Relaxed point defects in RuMo2Te4 (P-1)

Each is one defect in a periodic cell, named by the atoms that it adds and removes. Nearby atoms may have rearranged, and its site needn't be the most stable one. Unless it was free, the lattice is the bulk crystal's, which may come from another functional.

One Mo vacancy (Mo15Ru8Te32, charge -2), relaxed in r2SCAN+rVV10:
55
Lattice="6.3131 6.5514 6.8001 -7.0538 7.5224 -6.9906 -8.0236 6.5421 7.019" pbc="T T T"
Ru -5.703 10.124 -3.174
Mo -3.974 5.491 -2.915
Te -8.28 9.197 -2.66
Te -4.695 8.014 -1.877
Mo -3.392 10.409 -1.788
Mo -2.991 3.347 -1.728
Mo -10.554 10.394 -1.7
Te -5.825 11.503 -0.903
Te -2.453 9.631 0.774
Te -2.147 2.554 0.855
Te -9.646 9.601 0.859
Te 0.922 8.39 1.314
Te -6.209 8.343 1.418
Te -6.636 15.382 1.364
Mo -4.889 10.702 1.628
Te -3.532 13.073 1.743
Te -3.159 6.021 1.808
Te -10.698 13.101 1.849
Te 0.354 4.715 2.494
Te 0.019 11.965 2.453
Te -7.169 11.893 2.592
Mo -3.879 8.565 2.828
Mo -4.302 15.606 2.75
Mo -11.469 15.692 2.831
Ru -2.19 3.936 3.145
Ru -9.703 10.969 3.146
Ru -2.52 10.987 3.05
Ru 0.96 9.653 3.646
Ru -6.189 9.64 3.75
Ru -6.605 16.681 3.69
Mo 2.642 4.958 3.937
Mo -4.858 12.03 4
Mo -4.503 5.009 4.069
Te -1.558 8.723 4.239
Te -8.734 8.716 4.325
Te -9.137 15.766 4.282
Te 1.936 7.525 4.938
Te -5.617 14.573 5.018
Te -5.216 7.55 5.097
Mo -3.836 9.896 5.197
Te 4.953 5.25 5.418
Te -2.52 12.258 5.397
Te -2.16 5.217 5.466
Te -9.651 12.221 5.49
Te 0.899 10.993 5.943
Te -6.679 18.061 5.961
Te -6.166 10.892 6.108
Te -2.959 9.158 7.77
Te -6.657 7.942 8.47
Mo 1.75 10.215 8.526
Mo -5.748 17.268 8.531
Te -4.254 12.518 8.707
Te -0.534 11.394 9.479
Mo -4.748 15.11 9.724
Ru -3.118 10.5 10.097

One Mo vacancy (Mo15Ru8Te32, charge -1, atomic moments summing to 0.8 μB), relaxed in r2SCAN+rVV10:
55
Lattice="6.3131 6.5514 6.8001 -7.0538 7.5224 -6.9906 -8.0236 6.5421 7.019" pbc="T T T"
Ru -5.675 10.108 -3.235
Mo -3.976 5.496 -2.916
Te -8.275 9.203 -2.678
Te -4.7 8.013 -1.863
Mo -3.389 10.406 -1.79
Mo -2.989 3.356 -1.731
Mo -10.55 10.4 -1.704
Te -5.824 11.477 -0.932
Te -2.452 9.635 0.779
Te -2.146 2.563 0.852
Te -9.641 9.604 0.856
Te 0.919 8.386 1.319
Te -6.211 8.343 1.424
Te -6.651 15.395 1.36
Te -13.708 15.372 1.473
Mo -4.894 10.7 1.626
Te -3.552 13.077 1.748
Te -3.17 6.03 1.811
Te -10.688 13.09 1.839
Te 0.348 4.733 2.531
Te 0.018 11.977 2.452
Te -7.169 11.886 2.589
Mo -4.303 15.613 2.744
Mo -3.882 8.568 2.833
Mo -11.453 15.654 2.843
Ru -2.198 3.945 3.141
Ru -9.703 10.969 3.145
Ru -2.523 10.994 3.055
Ru 0.965 9.653 3.649
Ru -6.6 16.684 3.688
Ru -6.195 9.639 3.758
Mo 2.663 4.967 3.927
Mo -4.863 12.028 4.003
Mo -4.509 5.014 4.073
Te -1.562 8.744 4.239
Te -8.734 8.718 4.329
Te -9.13 15.766 4.29
Te 1.949 7.529 4.943
Te -5.612 14.577 5.018
Te -5.216 7.552 5.103
Mo -3.839 9.902 5.208
Te 4.959 5.239 5.428
Te -2.521 12.264 5.398
Te -2.162 5.23 5.462
Te -9.647 12.229 5.484
Te 0.896 10.995 5.939
Te -6.681 18.052 5.963
Te -6.186 10.88 6.119
Te -3.003 9.164 7.784
Mo 1.747 10.22 8.521
Mo -5.748 17.266 8.53
Te -4.232 12.526 8.711
Te -0.537 11.399 9.477
Mo -4.742 15.111 9.721
Ru -3.103 10.5 10.105

One interstitial Ru atom (Mo16Ru9Te32, charge +2), relaxed in r2SCAN+rVV10:
57
Lattice="6.3131 6.5514 6.8001 -7.0538 7.5224 -6.9906 -8.0236 6.5421 7.019" pbc="T T T"
Ru -5.743 10.133 -3.259
Mo -3.974 5.48 -2.871
Te -8.288 9.206 -2.61
Te -4.735 8.033 -1.911
Mo -3.39 10.413 -1.832
Mo -3.007 3.342 -1.67
Mo -10.564 10.395 -1.65
Te -5.796 11.499 -0.968
Ru -0.059 3.621 0.239
Te -2.441 9.602 0.73
Te -2.306 2.436 0.85
Te -9.608 9.626 0.928
Te 1.104 1.41 1.345
Te -6.214 8.351 1.431
Te 0.976 8.367 1.36
Te -6.655 15.377 1.4
Mo -4.868 10.695 1.589
Te -3.496 13.057 1.698
Te -3.213 6.006 1.826
Te -10.68 13.076 1.87
Te 0.036 11.916 2.482
Te 0.212 4.798 2.555
Te -7.142 11.885 2.558
Mo -3.866 8.563 2.807
Mo -11.459 15.636 2.829
Mo -4.315 15.566 2.819
Ru -2.497 10.968 3.016
Ru -2.243 3.908 3.166
Ru -9.684 10.977 3.239
Ru 0.989 9.653 3.69
Ru -6.616 16.672 3.729
Ru -6.135 9.659 3.752
Mo 2.655 5.006 3.906
Mo -4.802 12.076 3.926
Mo -4.519 5.002 4.117
Te -1.54 8.708 4.199
Te -9.151 15.745 4.265
Te -8.658 8.758 4.426
Te 1.908 7.525 4.979
Te -5.183 7.56 5.108
Te -5.621 14.579 5.057
Mo -3.764 9.892 5.174
Te -2.465 12.261 5.349
Te -2.169 5.215 5.489
Te -9.565 12.179 5.645
Te 0.882 11.001 5.978
Te -6.083 11.058 6.011
Te -6.672 18.046 6.014
Te -2.952 9.128 7.755
Mo -5.372 10.198 8.577
Mo 1.714 10.212 8.569
Mo -5.72 17.248 8.578
Te -4.003 12.585 8.712
Te -0.529 11.411 9.524
Mo -4.719 15.122 9.795
Ru -3.042 10.484 10.041
Te -3.051 11.782 12.353

One interstitial Ru atom (Mo16Ru9Te32, charge +4), relaxed in r2SCAN+rVV10:
57
Lattice="6.3131 6.5514 6.8001 -7.0538 7.5224 -6.9906 -8.0236 6.5421 7.019" pbc="T T T"
Te -5.757 8.799 -5.556
Ru -5.718 10.101 -3.251
Mo -4.048 5.466 -2.883
Te -8.248 9.23 -2.676
Te -4.73 8.009 -1.899
Mo -3.365 10.372 -1.8
Mo -3.001 3.334 -1.691
Mo -10.512 10.419 -1.702
Te -5.797 11.471 -0.98
Te -2.482 9.604 0.765
Te -2.111 2.586 0.857
Te -9.626 9.627 0.88
Te 0.924 8.315 1.363
Te -6.595 15.338 1.384
Te -6.274 8.372 1.457
Mo -4.916 10.694 1.606
Te -3.555 13.068 1.677
Te -3.199 6.029 1.793
Te -10.748 13.042 1.87
Te -0.004 11.846 2.451
Te 0.392 4.812 2.553
Te -7.201 11.869 2.576
Mo -4.258 15.596 2.741
Mo -3.917 8.579 2.836
Mo -11.436 15.571 2.87
Ru -2.54 10.987 3.017
Ru -2.187 3.948 3.12
Ru -9.734 10.962 3.174
Ru 0.946 9.601 3.685
Ru -6.565 16.679 3.686
Ru -6.201 9.669 3.789
Mo 2.705 4.965 3.955
Mo -4.876 12.083 3.954
Mo -4.448 5.046 4.09
Te -1.592 8.734 4.181
Te -9.107 15.742 4.27
Te -8.755 8.731 4.367
Te 1.992 7.514 4.97
Te -5.57 14.603 5.023
Te -5.199 7.592 5.12
Mo -3.82 9.962 5.211
Te -2.479 12.485 5.192
Te -2.099 5.24 5.455
Te -9.708 12.245 5.505
Te 0.744 10.935 6.013
Te -6.62 18.032 5.973
Te -6.273 11.016 6.059
Ru -1.819 11.374 7.435
Te -2.881 9.016 7.674
Mo 1.761 10.194 8.539
Mo -5.762 17.212 8.542
Mo -5.348 10.161 8.598
Te -3.947 12.516 8.613
Te -0.535 11.487 9.664
Mo -4.734 15.092 9.731
Ru -2.991 10.454 10.044
Te -2.992 11.722 12.39

One interstitial Ru atom (Mo16Ru9Te32, charge -2), relaxed in r2SCAN+rVV10:
57
Lattice="6.3131 6.5514 6.8001 -7.0538 7.5224 -6.9906 -8.0236 6.5421 7.019" pbc="T T T"
Te -5.758 8.832 -5.564
Ru -5.719 10.111 -3.228
Mo -3.998 5.499 -2.923
Te -8.261 9.221 -2.642
Te -4.773 8.025 -1.875
Mo -3.342 10.333 -1.792
Mo -3.006 3.346 -1.722
Mo -10.537 10.41 -1.696
Te -5.71 11.523 -0.977
Te -2.448 9.63 0.782
Te -2.138 2.587 0.858
Te -9.653 9.627 0.871
Te 0.855 8.395 1.345
Te -6.227 8.406 1.423
Te -6.617 15.409 1.359
Mo -4.881 10.731 1.632
Te -3.513 13.09 1.747
Te -3.162 6.042 1.827
Te -10.71 13.04 1.807
Te -0.004 11.934 2.477
Te 0.426 4.845 2.593
Te -7.168 11.911 2.562
Mo -3.895 8.587 2.837
Mo -4.278 15.62 2.755
Mo -11.444 15.511 2.869
Ru -2.174 3.945 3.143
Ru -9.718 10.971 3.145
Ru -2.534 10.992 3.073
Ru 0.939 9.663 3.666
Ru -6.607 16.67 3.7
Ru -6.197 9.66 3.78
Mo 2.842 5.012 3.927
Mo -4.849 12.05 3.996
Mo -4.502 5.006 4.073
Te -1.583 8.726 4.258
Te -9.109 15.582 4.298
Te -8.701 8.77 4.401
Te 1.94 7.544 4.977
Te -5.586 14.594 5.018
Te -5.223 7.562 5.102
Mo -3.847 9.917 5.212
Te -2.528 12.281 5.424
Te -2.161 5.243 5.471
Te -9.682 12.228 5.493
Te -9.952 19.202 5.489
Te 0.892 11.007 5.957
Te -6.668 18.045 5.96
Te -6.281 10.99 6.063
Te -2.95 9.069 7.79
Te -4.284 12.703 8.418
Mo 1.763 10.235 8.539
Mo -5.772 17.251 8.537
Mo -5.324 10.18 8.65
Te -0.568 11.502 9.474
Mo -4.786 15.08 9.713
Ru -2.933 10.283 10.132
Ru -2.625 12.976 10.243

One interstitial Ru atom (Mo16Ru9Te32, charge +1, atomic moments summing to 0.9 μB), loosely relaxed in r2SCAN+rVV10:
57
Lattice="6.3131 6.5514 6.8001 -7.0538 7.5224 -6.9906 -8.0236 6.5421 7.019" pbc="T T T"
Ru -5.742 10.129 -3.253
Mo -3.977 5.489 -2.879
Te -8.281 9.204 -2.621
Te -4.734 8.034 -1.911
Mo -3.385 10.411 -1.827
Mo -3 3.346 -1.674
Mo -10.557 10.393 -1.661
Te -5.796 11.493 -0.964
Ru -0.065 3.636 0.276
Te -2.444 9.602 0.737
Te -2.3 2.43 0.838
Te -9.618 9.618 0.918
Te 1.186 1.371 1.368
Te -6.214 8.345 1.429
Te 0.971 8.364 1.359
Te -6.647 15.377 1.395
Mo -4.873 10.692 1.595
Te -3.503 13.054 1.702
Te -3.2 6.006 1.824
Te -10.681 13.07 1.863
Te 0.028 11.914 2.479
Te 0.236 4.824 2.571
Te -7.15 11.885 2.56
Mo -3.868 8.562 2.81
Mo -11.459 15.618 2.832
Mo -4.309 15.572 2.811
Ru -2.507 10.968 3.021
Ru -2.228 3.912 3.162
Ru -9.691 10.976 3.222
Ru 0.984 9.652 3.687
Ru -6.611 16.671 3.725
Ru -6.144 9.654 3.751
Mo 2.661 5.002 3.918
Mo -4.816 12.074 3.934
Mo -4.511 5.001 4.11
Te -1.545 8.713 4.211
Te -9.147 15.75 4.262
Te -8.668 8.764 4.432
Te 1.914 7.533 4.986
Te -5.192 7.557 5.105
Te -5.62 14.582 5.052
Mo -3.779 9.892 5.179
Te -2.48 12.261 5.355
Te -2.162 5.213 5.484
Te -9.605 12.215 5.602
Te 0.887 11.004 5.975
Te -6.109 11.057 6.01
Te -6.666 18.046 6.005
Te -2.959 9.127 7.757
Mo -5.387 10.201 8.589
Mo 1.723 10.213 8.564
Mo -5.729 17.248 8.572
Te -4.011 12.587 8.723
Te -0.523 11.408 9.516
Mo -4.721 15.122 9.791
Ru -3.033 10.486 10.044
Te -3.042 11.777 12.363

One interstitial Ru atom (Mo16Ru9Te32, charge +3, atomic moments summing to 0.8 μB), relaxed in r2SCAN+rVV10:
57
Lattice="6.3131 6.5514 6.8001 -7.0538 7.5224 -6.9906 -8.0236 6.5421 7.019" pbc="T T T"
Te -5.745 8.808 -5.564
Ru -5.717 10.103 -3.248
Mo -4.045 5.469 -2.893
Te -8.246 9.225 -2.676
Te -4.743 8.007 -1.904
Mo -3.369 10.369 -1.799
Mo -3.001 3.333 -1.7
Mo -10.508 10.415 -1.709
Te -1.692 5.698 -1.511
Te -5.801 11.47 -0.971
Te -2.485 9.593 0.759
Te -2.122 2.579 0.851
Te -9.626 9.618 0.877
Te 0.939 8.323 1.345
Te -6.59 15.34 1.383
Te -6.262 8.364 1.454
Mo -4.917 10.695 1.613
Te -3.545 13.064 1.677
Te -3.199 6.026 1.791
Te -10.736 13.047 1.87
Te -0.006 11.853 2.446
Te 0.383 4.819 2.56
Te -7.2 11.87 2.585
Mo -4.258 15.598 2.741
Mo -3.911 8.575 2.836
Mo -11.43 15.583 2.87
Ru -2.542 10.981 3.012
Ru -2.19 3.948 3.116
Ru -9.732 10.961 3.172
Ru 0.95 9.606 3.676
Ru -6.562 16.68 3.689
Ru -6.194 9.662 3.788
Mo 2.694 4.972 3.968
Mo -4.874 12.079 3.961
Mo -4.45 5.044 4.088
Te -1.584 8.73 4.18
Te -9.104 15.738 4.277
Te -8.75 8.727 4.364
Te 1.98 7.515 4.96
Te -5.572 14.599 5.024
Te -5.202 7.589 5.121
Mo -3.809 9.95 5.212
Te -2.484 12.473 5.191
Te -10.067 19.248 5.421
Te -2.108 5.239 5.455
Te 0.754 10.945 6.007
Te -6.612 18.041 5.976
Te -6.261 11.021 6.058
Ru -1.803 11.373 7.432
Te -2.904 9.028 7.669
Mo 1.753 10.193 8.536
Mo -5.76 17.219 8.541
Mo -5.359 10.172 8.612
Te -3.94 12.514 8.622
Te -0.545 11.479 9.675
Mo -4.731 15.092 9.726
Ru -3.003 10.464 10.061

One interstitial Ru atom (Mo16Ru9Te32, charge -1, atomic moments summing to 0.9 μB), relaxed in r2SCAN+rVV10:
57
Lattice="6.3131 6.5514 6.8001 -7.0538 7.5224 -6.9906 -8.0236 6.5421 7.019" pbc="T T T"
Te -5.75 8.826 -5.568
Ru -5.699 10.117 -3.231
Mo -3.994 5.499 -2.923
Te -8.259 9.228 -2.643
Te -4.763 8.021 -1.873
Mo -3.344 10.34 -1.805
Mo -3.002 3.351 -1.723
Mo -10.542 10.414 -1.695
Te -5.716 11.523 -0.977
Te -2.448 9.626 0.783
Te -2.138 2.588 0.861
Te -9.651 9.625 0.87
Te 0.857 8.397 1.344
Te -6.225 8.396 1.427
Te -6.623 15.41 1.36
Mo -4.883 10.727 1.633
Te -3.52 13.09 1.749
Te -3.163 6.043 1.822
Te -10.705 13.037 1.808
Te -0.004 11.922 2.483
Te 0.421 4.837 2.594
Te -7.167 11.903 2.57
Mo -3.894 8.588 2.844
Mo -4.279 15.624 2.754
Mo -11.441 15.505 2.866
Ru -2.18 3.952 3.147
Ru -9.715 10.969 3.145
Ru -2.537 10.991 3.072
Ru 0.945 9.659 3.669
Ru -6.611 16.673 3.701
Ru -6.195 9.653 3.781
Mo 2.827 5.023 3.931
Mo -4.85 12.05 4
Mo -4.508 5.012 4.077
Te -1.581 8.731 4.265
Te -9.111 15.579 4.298
Te -8.699 8.766 4.404
Te 1.946 7.549 4.991
Te -5.587 14.596 5.019
Te -5.214 7.559 5.104
Mo -3.846 9.921 5.218
Te -2.52 12.279 5.417
Te -2.165 5.245 5.471
Te -9.676 12.231 5.49
Te -9.967 19.234 5.486
Te 0.896 11.007 5.957
Te -6.671 18.042 5.964
Te -6.29 10.987 6.062
Te -2.939 9.067 7.793
Te -4.305 12.701 8.415
Mo 1.764 10.237 8.539
Mo -5.771 17.25 8.535
Mo -5.322 10.176 8.645
Te -0.57 11.489 9.459
Mo -4.783 15.082 9.712
Ru -2.949 10.284 10.137
Ru -2.615 12.972 10.21

One interstitial Mo atom (Mo17Ru8Te32, charge +2), relaxed in r2SCAN+rVV10:
57
Lattice="6.3131 6.5514 6.8001 -7.0538 7.5224 -6.9906 -8.0236 6.5421 7.019" pbc="T T T"
Ru -5.75 10.153 -3.316
Mo -4.065 5.512 -2.897
Te -8.246 9.137 -2.69
Te -4.792 8.076 -1.926
Mo -10.474 10.378 -1.768
Mo -3.417 10.439 -1.818
Mo -3.086 3.339 -1.722
Te -1.721 5.662 -1.498
Te -5.866 11.471 -1.003
Te -2.527 9.595 0.724
Te -2.138 2.525 0.803
Te -9.718 9.633 0.874
Te 0.799 8.443 1.312
Te -6.313 8.288 1.389
Te -13.818 15.347 1.382
Te -6.643 15.359 1.407
Mo -4.98 10.646 1.569
Te -3.183 5.994 1.748
Te -3.625 13.013 1.696
Te -10.74 13.084 1.868
Te 0.288 4.878 2.442
Te -7.252 11.84 2.534
Te -0.085 11.93 2.493
Mo -4.246 15.541 2.702
Mo -3.961 8.524 2.784
Mo -11.486 15.653 2.816
Ru -2.622 10.944 3.006
Ru -2.163 3.901 3.082
Ru -9.786 10.966 3.166
Ru -6.287 9.582 3.709
Ru 0.861 9.676 3.666
Ru -6.513 16.688 3.708
Mo 2.582 5.043 3.878
Mo -4.948 12.019 3.945
Mo -4.416 5.014 4.026
Te -1.657 8.702 4.215
Te -8.847 8.689 4.309
Te -9.176 15.412 4.317
Ru -8.699 17.824 4.829
Te 1.807 7.56 4.966
Te -5.56 14.569 4.995
Te -5.274 7.514 5.052
Mo -3.944 9.88 5.141
Te -2.61 12.233 5.335
Te -2.09 5.211 5.4
Te 4.699 5.471 5.623
Te -6.396 10.957 5.966
Te 0.805 11.005 5.98
Te -6.474 18.138 6.049
Te -3.032 9.139 7.661
Mo -5.504 10.199 8.513
Mo 1.783 10.169 8.517
Te -4.248 12.65 8.545
Mo -5.83 17.283 8.57
Te -0.535 11.432 9.587
Mo -4.871 15.13 9.723
Mo -3.24 10.565 9.942

One interstitial Mo atom (Mo17Ru8Te32, charge +4, atomic moments summing to 1.9 μB), loosely relaxed in r2SCAN+rVV10:
57
Lattice="6.3131 6.5514 6.8001 -7.0538 7.5224 -6.9906 -8.0236 6.5421 7.019" pbc="T T T"
Te -5.746 8.814 -5.571
Ru -5.709 10.107 -3.262
Mo -4.042 5.473 -2.891
Te -8.235 9.221 -2.683
Te -4.751 8.009 -1.904
Mo -3.369 10.363 -1.805
Mo -2.997 3.339 -1.691
Mo -10.491 10.404 -1.693
Te -1.688 5.707 -1.512
Te -5.798 11.472 -0.989
Te -2.499 9.584 0.745
Te -2.121 2.588 0.864
Te -9.633 9.611 0.889
Te -6.27 8.347 1.444
Te 0.923 8.326 1.367
Te -6.593 15.361 1.396
Mo -4.933 10.683 1.59
Te -3.573 13.067 1.644
Te -3.177 6.028 1.812
Te -10.736 13.036 1.874
Te -0.011 11.847 2.443
Te 0.399 4.819 2.537
Te -7.221 11.858 2.552
Mo -4.257 15.603 2.746
Mo -3.919 8.575 2.828
Mo -11.439 15.567 2.873
Ru -2.555 10.988 2.982
Ru -2.168 3.946 3.132
Ru -9.734 10.956 3.182
Ru 0.945 9.616 3.692
Ru -6.562 16.675 3.714
Ru -6.207 9.657 3.776
Mo -4.902 12.076 3.919
Mo 2.702 4.971 3.96
Mo -4.414 5.037 4.128
Te -1.594 8.743 4.186
Te -9.106 15.747 4.274
Te -8.753 8.722 4.381
Te 1.98 7.517 4.981
Te -5.58 14.596 5.027
Te -5.189 7.596 5.126
Te -2.513 12.501 5.128
Mo -3.829 9.981 5.178
Te -2.067 5.219 5.476
Te -6.281 11.017 6.042
Te 0.783 10.964 6.011
Te -6.591 18.036 6.001
Mo -1.816 11.378 7.444
Te -2.895 8.942 7.668
Mo -5.344 10.174 8.588
Mo 1.765 10.211 8.558
Mo -5.762 17.212 8.552
Te -3.991 12.567 8.65
Te -0.498 11.499 9.75
Mo -4.741 15.094 9.75
Ru -2.991 10.443 10.022
Te -2.997 11.713 12.383

One interstitial Mo atom (Mo17Ru8Te32, charge -2), loosely relaxed in r2SCAN+rVV10:
57
Lattice="6.3131 6.5514 6.8001 -7.0538 7.5224 -6.9906 -8.0236 6.5421 7.019" pbc="T T T"
Te -5.773 8.772 -5.579
Ru -5.751 10.073 -3.251
Mo -3.978 5.464 -2.945
Te -8.292 9.155 -2.673
Te -4.761 7.983 -1.928
Mo -2.998 3.329 -1.759
Mo -3.383 10.331 -1.829
Mo -10.544 10.388 -1.717
Te -5.82 11.453 -0.965
Te -2.18 2.586 0.838
Te -2.429 9.61 0.75
Te -9.56 9.704 0.82
Te -6.049 8.355 1.209
Te 0.974 8.303 1.347
Te -6.655 15.409 1.342
Mo -4.857 10.738 1.596
Te -3.489 13.082 1.691
Te -3.158 6.022 1.808
Te -10.681 13.017 1.833
Mo -8.438 7.69 2.131
Te 0.024 11.878 2.441
Te 0.362 4.808 2.535
Te -7.126 11.92 2.544
Mo -4.312 15.604 2.726
Mo -3.87 8.569 2.813
Mo -11.458 15.529 2.829
Ru -2.513 10.973 3.039
Ru -2.2 3.927 3.123
Ru -9.661 10.94 3.157
Ru -6.242 9.626 3.734
Ru 0.942 9.624 3.658
Ru -6.603 16.672 3.688
Mo 2.674 4.953 3.97
Mo -4.818 12.042 3.967
Mo -4.532 5.008 4.051
Te -1.575 8.704 4.244
Te -9.138 15.678 4.254
Te -8.644 8.645 4.562
Te 1.955 7.51 4.955
Te -5.585 14.568 4.975
Te -5.211 7.543 5.056
Mo -3.848 9.906 5.165
Te -2.187 5.243 5.429
Te -2.489 12.261 5.371
Te -9.682 12.234 5.485
Te 0.889 10.988 5.931
Te -6.266 10.983 6.021
Te -6.66 18.014 5.962
Te -2.971 9.057 7.744
Mo 1.722 10.245 8.532
Mo -5.728 17.193 8.522
Mo -5.399 10.131 8.598
Te -4.071 12.483 8.73
Te -0.621 11.592 9.39
Mo -4.686 15.066 9.725
Ru -3.044 10.394 10.032
Te -3.006 11.694 12.361

One interstitial Mo atom (Mo17Ru8Te32, charge +1, atomic moments summing to 0.9 μB), relaxed in r2SCAN+rVV10:
57
Lattice="6.3131 6.5514 6.8001 -7.0538 7.5224 -6.9906 -8.0236 6.5421 7.019" pbc="T T T"
Te -5.798 8.798 -5.637
Ru -5.757 10.148 -3.315
Mo -4.064 5.505 -2.902
Te -8.248 9.137 -2.691
Te -4.803 8.067 -1.93
Mo -10.47 10.381 -1.758
Mo -3.412 10.428 -1.832
Mo -3.088 3.33 -1.724
Te -1.727 5.646 -1.492
Te -5.863 11.474 -1.007
Te -2.53 9.594 0.727
Te -2.151 2.529 0.805
Te -9.715 9.626 0.874
Te 0.811 8.437 1.308
Te -6.309 8.302 1.381
Te -6.653 15.375 1.408
Mo -4.98 10.654 1.571
Te -3.626 13.023 1.697
Te -3.171 5.999 1.753
Te -10.733 13.078 1.866
Te 0.287 4.876 2.441
Te -7.255 11.85 2.529
Te -0.083 11.93 2.482
Mo -4.254 15.55 2.708
Mo -3.964 8.534 2.783
Mo -11.49 15.644 2.812
Ru -2.627 10.951 3.004
Ru -2.164 3.902 3.088
Ru -9.782 10.961 3.169
Ru -6.288 9.591 3.707
Ru 0.86 9.671 3.664
Ru -6.489 16.708 3.716
Mo 2.585 5.038 3.875
Mo -4.95 12.025 3.945
Mo -4.41 5.025 4.04
Te -1.658 8.706 4.205
Te -8.842 8.683 4.314
Te -9.198 15.382 4.327
Ru -8.7 17.793 4.811
Te 1.801 7.553 4.963
Te -5.575 14.577 5.006
Te -5.278 7.527 5.055
Mo -3.943 9.886 5.135
Te -2.612 12.239 5.338
Te -2.084 5.212 5.413
Te 4.702 5.452 5.614
Te -6.393 10.962 5.967
Te 0.808 11.005 5.979
Te -6.47 18.162 6.047
Te -3.031 9.127 7.659
Mo -5.508 10.192 8.512
Mo 1.779 10.181 8.529
Te -4.241 12.641 8.546
Mo -5.826 17.28 8.571
Te -0.528 11.453 9.6
Mo -4.866 15.121 9.719
Mo -3.233 10.563 9.928

One interstitial Mo atom (Mo17Ru8Te32, charge +3, atomic moments summing to 2.7 μB), loosely relaxed in r2SCAN+rVV10:
57
Lattice="6.3131 6.5514 6.8001 -7.0538 7.5224 -6.9906 -8.0236 6.5421 7.019" pbc="T T T"
Ru -5.71 10.108 -3.257
Mo -4.04 5.473 -2.901
Te -8.233 9.219 -2.682
Te -4.759 8.009 -1.91
Mo -3.372 10.364 -1.805
Mo -2.995 3.337 -1.699
Mo -10.489 10.402 -1.695
Te -1.695 5.699 -1.509
Te -5.803 11.468 -0.979
Te -2.5 9.575 0.74
Te -2.13 2.586 0.861
Te -9.631 9.603 0.887
Te -6.26 8.343 1.44
Te 0.938 8.33 1.35
Te -13.761 15.364 1.442
Te -6.586 15.362 1.396
Mo -4.933 10.685 1.596
Te -3.563 13.065 1.646
Te -3.175 6.027 1.812
Te -10.724 13.039 1.87
Te -0.014 11.853 2.434
Te 0.389 4.83 2.542
Te -7.221 11.86 2.554
Mo -4.257 15.603 2.748
Mo -3.915 8.571 2.826
Mo -11.432 15.582 2.868
Ru -2.557 10.982 2.978
Ru -2.17 3.946 3.133
Ru -9.733 10.953 3.18
Ru 0.95 9.618 3.683
Ru -6.559 16.678 3.718
Ru -6.202 9.652 3.774
Mo -4.903 12.075 3.924
Mo 2.693 4.975 3.968
Mo -4.416 5.035 4.126
Te -1.586 8.736 4.183
Te -9.103 15.739 4.278
Te -8.748 8.715 4.377
Te 1.967 7.52 4.975
Te -5.585 14.594 5.027
Te -5.198 7.594 5.127
Te -2.524 12.49 5.128
Mo -3.821 9.967 5.177
Te -10.071 19.24 5.417
Te -2.078 5.217 5.483
Te -6.269 11.026 6.039
Te 0.795 10.972 6.008
Te -6.586 18.043 6.005
Mo -1.775 11.369 7.429
Te -2.937 8.955 7.662
Mo -5.358 10.182 8.605
Mo 1.758 10.214 8.559
Mo -5.76 17.217 8.553
Te -3.975 12.556 8.653
Mo -4.738 15.092 9.744
Te -0.508 11.496 9.763
Ru -3 10.463 10.046

One interstitial Te atom (Mo16Ru8Te33, charge +2), loosely relaxed in r2SCAN+rVV10:
57
Lattice="6.3131 6.5514 6.8001 -7.0538 7.5224 -6.9906 -8.0236 6.5421 7.019" pbc="T T T"
Te -5.838 8.944 -5.509
Ru -5.751 10.189 -3.168
Mo -4.084 5.511 -2.874
Te -8.222 9.206 -2.589
Te -4.749 8.08 -1.854
Mo -3.024 3.397 -1.713
Mo -10.511 10.413 -1.706
Mo -3.381 10.452 -1.745
Te -5.799 11.537 -0.88
Te -2.048 2.594 0.825
Te -2.485 9.613 0.808
Te -9.709 9.632 0.866
Te -8.637 14.037 1.335
Te 0.854 8.313 1.376
Te -6.232 8.298 1.478
Mo -4.924 10.669 1.661
Te -3.075 6.068 1.83
Te -3.523 13.04 1.751
Te -11.223 13.123 1.798
Te -0.088 11.859 2.51
Te 0.377 4.917 2.613
Te -7.234 11.779 2.646
Mo -4.167 15.621 2.75
Mo -3.895 8.546 2.877
Mo -11.494 15.69 2.917
Ru -2.138 3.926 3.115
Ru -9.827 11.009 3.126
Ru -2.578 10.957 3.093
Ru -6.516 16.672 3.6
Ru 0.917 9.64 3.693
Ru -6.208 9.563 3.821
Mo 2.687 5.053 4.015
Mo -4.896 12.035 4.003
Mo -4.446 5.025 4.077
Te -1.593 8.691 4.314
Te -8.782 8.787 4.314
Te -9.111 15.849 4.306
Te 1.963 7.567 4.997
Te -5.572 14.587 4.957
Te -5.208 7.511 5.152
Mo -3.873 9.907 5.236
Te -2.068 5.197 5.387
Te -2.564 12.27 5.404
Te -9.734 12.302 5.46
Te -6.675 17.984 5.899
Te 0.845 11.034 5.978
Te -6.313 10.979 6.078
Te -2.963 9.238 7.787
Te 0.782 7.962 8.153
Mo 1.863 10.312 8.497
Mo -5.865 17.19 8.524
Mo -5.419 10.266 8.674
Te -4.021 12.605 8.753
Te -0.457 11.424 9.483
Mo -4.8 15.124 9.749
Ru -3.017 10.518 10.097
Te -2.997 11.824 12.419
